Relaxed structures: I4/mcm Nb5Si3(110) on Fm-3m K2Te(111)

4 cells of Nb5Si3(110) on 5 of K2Te(111), with [001] along [1-21]; the film is strained by +1.3% and −1.4% in the plane and +0.2% along its normal. The learned potential PET-MAD placed the film on the substrate, for up to three pairs of terminations. DFT then relaxed up to 6 Å on each side of the interface, with the rest of the substrate held and the rest of the film rigid, and the same atoms of each slab alone.

The strained slab of I4/mcm Nb5Si3(110) alone (80 Nb and 48 Si atoms), relaxed in r2SCAN+rVV10:
128
Lattice="0 9.9585 0 -14.3739 -4.9793 0 0 0 26.88" pbc="T T F"
Si -12.332 -2.221 6.898
Si -12.331 0.268 6.901
Si -5.144 0.269 6.898
Si -12.332 2.758 6.898
Si -5.144 2.758 6.901
Si -12.331 5.248 6.901
Si -5.144 5.248 6.898
Si -5.144 7.737 6.901
Nb -10.223 -3.465 7.956
Si -8.738 -0.976 7.995
Nb -3.036 -0.975 7.956
Nb -10.223 1.514 7.956
Nb -7.253 1.513 7.956
Si -1.551 1.514 7.995
Si -8.738 4.003 7.995
Nb -3.036 4.004 7.956
Nb -0.066 4.002 7.956
Nb -7.253 6.492 7.956
Si -1.551 6.493 7.995
Nb -0.066 8.982 7.956
Nb -13.386 -3.464 8.979
Nb -11.277 -0.978 8.979
Nb -6.199 -0.975 8.979
Nb -13.386 1.515 8.979
Nb -4.09 1.512 8.979
Nb -11.277 4.002 8.979
Nb -6.199 4.005 8.979
Nb -4.09 6.491 8.979
Si -11.113 -3.465 10.42
Nb -8.738 -2.227 10.425
Si -13.55 -0.976 10.42
Si -3.925 -0.975 10.42
Nb -8.738 0.274 10.425
Nb -1.551 0.263 10.425
Si -11.113 1.514 10.42
Si -6.363 1.513 10.42
Nb -8.738 2.753 10.425
Nb -1.551 2.764 10.425
Si -13.55 4.003 10.42
Si -3.925 4.004 10.42
Nb -1.551 5.242 10.425
Nb -8.738 5.253 10.425
Si -6.363 6.493 10.42
Nb -1.551 7.743 10.425
Nb -13.348 -3.464 11.883
Nb -11.314 -0.976 11.884
Nb -6.161 -0.975 11.884
Nb -13.348 1.515 11.883
Nb -4.127 1.514 11.883
Nb -11.314 4.003 11.884
Nb -6.161 4.004 11.883
Nb -4.127 6.493 11.884
Si -8.737 -0.976 12.771
Si -1.55 1.513 12.771
Si -8.737 4.003 12.771
Si -1.55 6.493 12.771
Nb -10.211 -3.465 12.97
Nb -3.024 -0.975 12.97
Nb -10.211 1.514 12.97
Nb -7.265 1.511 12.969
Nb -3.024 4.004 12.97
Nb -0.078 4.001 12.969
Nb -7.265 6.491 12.969
Nb -0.078 8.98 12.969
Si -12.332 -2.217 13.978
Si -12.332 0.272 13.978
Si -5.144 0.272 13.978
Si -12.332 2.762 13.978
Si -5.145 2.761 13.978
Si -12.332 5.251 13.978
Si -5.144 5.252 13.978
Si -5.145 7.741 13.978
Nb -10.212 -0.976 14.986
Nb -7.265 -0.978 14.989
Nb -3.025 1.514 14.986
Nb -0.078 1.512 14.989
Nb -10.212 4.004 14.986
Nb -7.265 4.001 14.989
Nb -3.025 6.493 14.986
Nb -0.078 6.491 14.989
Si -8.738 1.511 15.181
Si -1.551 4.001 15.181
Si -8.738 6.49 15.181
Si -1.551 8.98 15.181
Nb -11.311 -3.463 16.086
Nb -13.355 -0.977 16.085
Nb -4.124 -0.974 16.086
Nb -11.311 1.516 16.086
Nb -6.168 1.513 16.085
Nb -13.355 4.003 16.085
Nb -4.124 4.006 16.086
Nb -6.168 6.492 16.085
Si -13.574 -3.471 17.519
Nb -8.741 -2.226 17.521
Si -11.093 -0.977 17.518
Si -6.387 -0.981 17.519
Nb -8.739 0.269 17.523
Nb -1.554 0.264 17.521
Si -13.574 1.508 17.519
Si -3.906 1.513 17.518
Nb -8.741 2.753 17.521
Nb -1.552 2.758 17.523
Si -11.093 4.003 17.518
Si -6.387 3.998 17.519
Nb -8.739 5.248 17.523
Nb -1.554 5.243 17.521
Si -3.906 6.492 17.518
Nb -1.552 7.738 17.523
Nb -11.271 -3.467 18.898
Nb -13.392 -0.978 18.9
Nb -4.083 -0.978 18.898
Nb -11.271 1.512 18.898
Nb -6.205 1.512 18.9
Nb -13.392 4.002 18.9
Nb -4.083 4.002 18.898
Nb -6.205 6.491 18.9
Nb -10.133 -0.977 19.919
Nb -7.342 -0.976 19.92
Nb -2.946 1.512 19.919
Nb -0.155 1.513 19.92
Nb -10.133 4.002 19.919
Nb -7.342 4.003 19.92
Nb -2.946 6.491 19.919
Nb -0.155 6.493 19.92
Si -8.735 1.512 19.95
Si -1.548 4.002 19.95
Si -8.735 6.492 19.95
Si -1.548 8.981 19.95
